Relaxed surfaces of AgF3 (P6122)

Miller indices refer to the conventional cell with roughly a = 5.1 Å, c = 15.5 Å. A slab's termination, or an adsorbate's site, needn't be the most stable one. Unless it was free, the lattice is the bulk crystal's, which may come from another functional.

A (10-10) slab (18 Ag and 54 F atoms), relaxed in r2SCAN:
72
Lattice="5.0342 0 0 0 15.408 0 0 0 30.6896" pbc="T T F"
F 3.252 7.835 7.363
F 1.783 10.141 7.363
Ag 2.517 8.988 8.644
F 0.7 7.485 8.795
F 4.334 10.491 8.795
F 0.749 4.912 9.688
F 4.285 13.064 9.688
Ag 4.616 6.388 9.862
Ag 0.418 11.588 9.862
F 3.284 7.84 10.097
F 1.75 10.136 10.097
F 3.513 5.227 11.066
F 1.521 12.749 11.066
F 0.599 7.778 11.69
F 4.435 10.198 11.69
F 1.912 0.021 11.814
F 3.122 2.547 11.814
Ag 4.551 3.904 12.141
Ag 0.483 14.072 12.141
F 0.897 5.166 12.469
F 4.137 12.81 12.469
Ag 0 8.988 13.016
F 0.525 2.591 13.08
F 3.066 7.667 13.137
F 1.968 10.309 13.137
F 4.51 15.385 13.08
Ag 2.517 1.284 13.259
F 3.467 5.147 13.955
F 1.567 12.829 13.955
Ag 2.089 6.428 14.195
Ag 2.946 11.548 14.195
F 0.62 7.748 14.458
F 4.414 10.228 14.458
F 1.977 0.057 14.604
F 3.058 2.511 14.604
F 1.087 5.136 15.345
F 3.947 12.84 15.345
F 3.058 7.761 16.085
F 1.977 10.215 16.085
F 4.414 0.044 16.232
F 0.62 2.524 16.232
Ag 2.089 3.844 16.495
Ag 2.946 14.132 16.495
F 3.467 5.125 16.735
F 1.567 12.851 16.735
Ag 2.517 8.988 17.431
F 3.066 2.605 17.552
F 0.525 7.681 17.609
F 4.51 10.295 17.609
F 1.968 15.371 17.552
Ag 0 1.284 17.674
F 0.897 5.106 18.221
F 4.137 12.87 18.221
Ag 4.551 6.368 18.549
Ag 0.483 11.608 18.549
F 3.122 7.725 18.875
F 1.912 10.251 18.875
F 4.435 0.074 19
F 0.599 2.494 19
F 3.513 5.045 19.624
F 1.521 12.931 19.624
F 1.75 0.136 20.592
F 3.284 2.432 20.592
Ag 4.616 3.884 20.827
Ag 0.418 14.092 20.827
F 0.749 5.36 21.002
F 4.285 12.616 21.002
F 0.7 2.787 21.895
F 4.334 15.189 21.895
Ag 2.517 1.284 22.046
F 1.783 0.131 23.326
F 3.252 2.437 23.326

A (10-10) slab (18 Ag and 54 F atoms), relaxed in r2SCAN:
72
Lattice="5.0342 0 0 0 15.408 0 0 0 27.4794" pbc="T T F"
F 1.368 5.125 7.474
F 2.105 15.229 7.466
F 3.103 7.952 7.765
F 1.686 10.268 7.953
F 0.472 2.559 8.088
F 4.609 15.227 8.334
Ag 2.075 3.714 8.48
Ag 3.012 14.101 8.652
F 3.645 4.741 8.846
F 1.458 13.018 8.82
Ag 2.409 9.003 9.141
F 0.525 7.704 9.198
F 2.767 2.153 9.409
F 4.184 10.316 9.371
Ag 0.019 1.325 9.576
F 3.869 12.979 10.048
F 1.094 5.277 10.26
Ag 4.642 6.437 10.31
Ag 0.257 11.553 10.345
F 3.096 7.685 10.484
F 1.692 10.129 10.63
F 0.431 2.684 10.838
F 4.604 0.115 10.986
F 1.299 12.849 11.526
F 3.708 5.207 11.611
F 0.447 7.805 12.132
F 4.424 10.295 12.198
F 3.121 2.588 12.527
F 1.967 15.401 12.576
Ag 4.644 3.88 12.766
Ag 0.418 14.138 12.777
F 3.98 12.938 12.937
F 1.042 5.103 13.052
Ag 4.987 9.021 13.507
F 2.981 7.676 13.564
F 1.99 10.301 13.646
F 0.527 2.597 13.834
F 4.57 15.38 13.915
Ag 2.565 1.317 13.972
F 1.475 12.807 14.428
F 3.571 5.234 14.542
Ag 2.099 6.434 14.702
Ag 2.907 11.584 14.713
F 0.55 7.697 14.903
F 4.431 10.292 14.953
F 2.07 0.101 15.347
F 3.128 2.591 15.282
F 3.843 12.911 15.868
F 1.218 5.145 15.954
F 2.947 7.819 16.493
F 2.086 10.388 16.641
F 0.826 2.425 16.85
F 4.456 15.389 16.995
Ag 2.26 3.849 17.134
F 1.423 12.981 17.22
Ag 2.909 14.141 17.169
F 3.682 5.275 17.431
Ag 2.499 9.029 17.904
F 3.367 2.612 18.108
F 4.785 9.857 18.07
F 1.992 0 18.281
Ag 0.108 1.299 18.339
F 3.907 12.445 18.634
F 1.059 5.314 18.66
Ag 4.539 6.397 18.828
Ag 0.442 11.418 18.999
F 2.942 7.523 19.145
F 2.045 10.263 19.392
F 0.831 2.564 19.526
F 4.448 0.248 19.714
F 0.412 7.525 20.014
F 1.149 12.829 20.005

A (10-11) slab (18 Ag and 54 F atoms), relaxed in r2SCAN with the first 31 atoms held:
72
Lattice="5.0342 0 0 2.5171 16.013 0 0 0 28.6497" pbc="T T F"
F 1.022 3.317 11.502
F 0.499 0.692 11.701
F 4.511 8.494 12.068
F 6.385 11.168 12.227
F 4.511 13.842 12.387
F 3.016 5.631 12.754
F 3.54 3.006 12.953
Ag 5.034 6.937 13.031
F 3.04 0.207 13.06
Ag 2.108 4.135 13.503
F 2.018 8.195 13.479
F 4.012 10.822 13.625
Ag 5.443 12.072 13.748
F 6.968 13.364 13.899
F 5.618 5.314 14.052
F 1.167 2.568 14.325
F 3.1 15.835 14.598
F 4.451 7.785 14.751
Ag 2.926 9.077 14.901
F 6.529 10.326 15.024
Ag 2.108 1.001 15.147
F 4.535 12.954 15.17
F 3.04 4.929 15.59
Ag 2.517 14.212 15.619
F 3.54 2.13 15.697
F 5.533 15.518 15.896
F 1.994 7.307 16.263
F 3.868 9.981 16.422
F 1.994 12.655 16.582
F 5.533 4.444 16.949
F 1.022 1.819 17.148
F 3.24 7.223 7.329
F 1.893 9.52 7.956
F 5.726 6.703 8.601
F 0.97 4.019 8.733
Ag 2.58 8.039 8.884
Ag 4.715 5.258 9.316
F 4.415 9.252 9.367
F 7.043 14.756 9.506
F 6.429 12.109 9.728
F 4.562 14.351 9.809
F 3.271 6.483 9.937
Ag 2.966 13.173 9.925
F 3.685 3.724 10.086
F 3.135 1.004 10.377
F 1.907 8.84 10.577
Ag 5.408 10.21 10.705
F 3.871 11.584 10.682
Ag 4.63 2.191 10.949
F 5.615 6.109 11.425
Ag 5.103 15.384 11.42
Ag 2.518 5.757 17.228
F 3.107 15.039 17.219
Ag 4.615 2.944 17.684
F 4.537 6.978 17.667
F 6.505 9.71 17.731
Ag 2.922 10.911 17.969
F 4.438 12.193 18.143
F 3.126 4.138 18.273
F 3.65 1.402 18.519
F 5.816 14.611 18.654
F 1.918 6.582 18.94
Ag 5.461 7.95 19.04
F 3.991 9.165 19.188
F 1.954 11.859 19.322
Ag 7.204 15.891 19.31
Ag 5.114 13.123 19.801
F 0.899 1.153 19.912
F 3.223 14.47 20.013
F 6.361 8.809 20.441
F 4.433 11.746 20.858
F 5.785 14.075 21.276

A (11-20) slab (30 Ag and 90 F atoms), relaxed in r2SCAN:
120
Lattice="8.7196 0 0 0 15.408 0 0 0 31.5476" pbc="T T F"
F 5.563 6.941 7.062
F 3.157 8.467 7.062
F 6.39 4.646 8.249
F 2.33 10.762 8.249
Ag 5.469 6.211 8.768
Ag 3.251 9.197 8.768
F 4.36 7.704 9.487
F 1.515 7.588 9.674
F 7.204 7.82 9.674
F 8.197 5.037 10.44
F 2.479 5.172 10.445
F 6.241 10.236 10.445
F 0.523 10.371 10.44
F 5.424 5.379 10.575
F 3.295 10.029 10.575
Ag 6.731 3.888 10.825
Ag 1.988 11.52 10.825
F 7.882 2.419 11.09
F 0.838 12.989 11.09
F 5.2 2.662 11.242
Ag 1.271 6.428 11.153
Ag 7.449 8.98 11.153
F 3.519 12.746 11.242
F 4.36 0 11.695
F 0 7.704 12.007
F 2.87 7.735 12.371
F 5.849 7.673 12.371
Ag 5.513 1.314 12.68
Ag 3.206 14.094 12.68
F 1.046 5.276 12.792
F 7.674 10.132 12.792
F 3.816 5.146 12.935
F 4.903 10.262 12.935
F 6.78 5.206 12.975
F 1.94 10.202 12.975
Ag 2.409 3.926 13.287
Ag 6.311 11.482 13.287
F 6.616 2.538 13.621
F 2.103 12.87 13.621
F 0.967 2.602 13.675
F 3.693 2.581 13.666
F 5.027 12.827 13.666
F 7.752 12.806 13.675
Ag 5.606 6.446 13.802
Ag 3.113 8.962 13.802
F 2.856 0.012 13.994
F 5.863 15.396 13.994
F 0 0 14.225
F 4.36 7.704 14.727
F 1.453 7.669 14.959
F 7.267 7.739 14.959
Ag 1.197 1.292 15.186
Ag 7.523 14.116 15.186
F 5.376 5.182 15.341
F 3.344 10.226 15.341
F 8.153 5.13 15.401
F 2.316 5.182 15.444
F 6.403 10.226 15.444
F 0.566 10.278 15.401
Ag 6.797 3.852 15.774
Ag 1.923 11.556 15.774
F 2.316 2.522 16.104
F 8.153 2.574 16.146
F 0.566 12.834 16.146
F 6.403 12.886 16.104
F 5.376 2.522 16.207
F 3.344 12.886 16.207
Ag 1.197 6.412 16.362
Ag 7.523 8.996 16.362
F 1.453 0.035 16.589
F 7.267 15.373 16.589
F 4.36 0 16.821
F 0 7.704 17.323
F 2.856 7.692 17.554
F 5.863 7.716 17.554
Ag 5.606 1.258 17.745
Ag 3.113 14.15 17.745
F 0.967 5.102 17.873
F 3.693 5.123 17.882
F 6.616 5.166 17.927
F 2.103 10.242 17.927
F 5.027 10.285 17.882
F 7.752 10.306 17.873
Ag 2.409 3.778 18.261
Ag 6.311 11.63 18.261
F 6.78 2.498 18.572
F 3.816 2.558 18.613
F 1.94 12.91 18.572
F 4.903 12.85 18.613
F 1.046 2.428 18.756
F 7.674 12.98 18.756
Ag 5.513 6.39 18.867
Ag 3.206 9.018 18.867
F 5.849 0.031 19.176
F 2.87 15.377 19.176
F 0 0 19.54
F 4.36 7.704 19.852
F 5.2 5.042 20.306
F 3.519 10.366 20.306
Ag 1.271 1.276 20.394
Ag 7.449 14.132 20.394
F 7.882 5.285 20.458
F 0.838 10.123 20.458
Ag 6.731 3.816 20.723
Ag 1.988 11.592 20.723
F 5.424 2.325 20.972
F 3.295 13.083 20.972
F 2.479 2.532 21.103
F 8.197 2.667 21.108
F 0.523 12.741 21.108
F 6.241 12.876 21.103
F 1.515 0.116 21.873
F 7.204 15.292 21.873
F 4.36 0 22.061
Ag 5.469 1.493 22.78
Ag 3.251 13.915 22.78
F 6.39 3.058 23.299
F 2.33 12.35 23.299
F 5.563 0.763 24.485
F 3.157 14.645 24.485

A (11-22) slab (30 Ag and 90 F atoms), relaxed in r2SCAN:
120
Lattice="8.7196 0 0 0 16.2096 0 0 0 28.8775" pbc="T T F"
F 1.46 6.383 7.407
F 2.065 3.736 7.523
F 7.382 6.544 7.594
F 7.579 12.074 8.151
Ag 1.179 4.99 8.612
F 6.153 8.681 8.685
F 0.491 9.011 9.037
F 1.469 11.5 8.977
Ag 7.46 7.46 9.226
F 8.673 14.295 9.351
F 3.544 0.612 9.588
F 0.848 0.687 9.769
Ag 2.324 2.031 9.762
F 3.738 3.299 9.79
F 0.152 6.183 9.845
F 6.734 3.278 9.896
F 0.955 3.487 9.903
Ag 1.885 9.935 9.924
Ag 7.535 12.722 9.904
F 5.859 5.849 9.963
F 2.938 6.042 9.963
F 6.474 11.233 10.454
F 3.437 10.948 10.682
Ag 1.156 15.134 10.681
Ag 5.572 4.276 10.991
F 7.603 8.331 11.056
F 2.006 8.345 11.158
F 4.836 8.384 11.175
F 1.542 13.416 11.417
Ag 3.15 6.797 11.674
F 7.403 13.478 11.67
F 4.469 13.365 11.817
Ag 6.233 9.383 12.013
F 2.3 15.955 11.951
F 5.398 16.042 11.983
F 8.125 16.159 12.025
Ag 6.772 1.273 12.122
F 5.33 2.644 12.133
F 2.334 2.621 12.21
F 8.11 2.616 12.214
F 4.333 5.276 12.216
F 1.474 5.202 12.367
F 7.287 5.3 12.384
Ag 3.188 11.938 12.388
F 7.704 10.384 12.946
F 1.917 10.586 12.852
F 4.938 10.389 12.975
Ag 5.612 14.392 13.101
Ag 1.21 3.605 13.379
F 3.351 7.564 13.507
F 6.38 7.522 13.559
F 0.592 7.614 13.564
F 2.909 12.822 14.043
Ag 7.506 6.085 14.102
F 0.017 12.688 14.235
F 5.827 12.824 14.154
F 6.689 15.383 14.309
Ag 2.435 0.535 14.439
Ag 1.936 8.639 14.439
F 1.004 15.335 14.407
F 3.797 15.421 14.361
F 1.004 1.944 14.47
F 3.797 1.857 14.517
F 6.689 1.895 14.568
F 0.017 4.591 14.642
F 5.827 4.455 14.723
F 2.909 4.456 14.834
Ag 7.506 11.194 14.775
F 0.592 9.664 15.314
F 6.38 9.757 15.319
F 3.351 9.715 15.371
Ag 1.21 13.673 15.498
Ag 5.612 2.887 15.776
F 4.938 6.889 15.902
F 7.704 6.895 15.932
F 1.917 6.692 16.026
Ag 3.188 5.341 16.489
F 7.287 11.978 16.494
F 1.474 12.077 16.511
F 4.333 12.003 16.661
F 5.33 14.634 16.745
F 2.334 14.658 16.668
F 8.11 14.662 16.663
Ag 6.772 16.006 16.756
F 8.125 1.12 16.852
F 5.398 1.236 16.895
F 2.3 1.324 16.927
Ag 6.233 7.896 16.864
F 4.469 3.913 17.061
F 7.403 3.801 17.207
Ag 3.15 10.482 17.203
F 1.542 3.862 17.461
F 2.006 8.934 17.72
F 4.836 8.894 17.703
F 7.603 8.948 17.822
Ag 5.572 13.003 17.886
Ag 1.156 2.145 18.197
F 3.437 6.331 18.196
F 6.474 6.045 18.423
F 2.938 11.237 18.915
F 5.859 11.43 18.914
Ag 7.535 4.557 18.974
Ag 1.885 7.344 18.953
F 0.152 11.095 19.033
F 0.955 13.792 18.975
F 6.734 14.001 18.981
F 0.848 0.382 19.109
F 3.738 13.98 19.088
Ag 2.324 15.248 19.115
F 3.544 0.457 19.289
F 8.673 2.983 19.527
Ag 7.46 9.818 19.652
F 0.491 8.267 19.84
F 1.469 5.779 19.9
F 6.153 8.598 20.192
Ag 1.179 12.289 20.265
F 7.579 5.205 20.726
F 7.382 10.734 21.284
F 2.065 13.542 21.355
F 1.46 10.895 21.47
